Relaxed structures: BaCu2O3

In BaCu2O3, every Cu atom was replaced by Co, Ni, Zn or Pd. Each began in the structure of BaCu2O3, and the atoms and the lattice relaxed within its symmetry.

BaPd2O3 (Cmmm), held on the lattice of BaCu2O3, relaxed in PBEsol (VASP):
{"group": "Cmmm", "cell": {"a": 3.961, "b": 11.531, "c": 3.847}, "sites": [["Ba", "2a", 0, 0, 0], ["O", "2c", 0, 0.5, 0.5], ["O", "4j", 0, 0.1622, 0.5], ["Pd", "4j", 0, 0.334, 0.5]]}
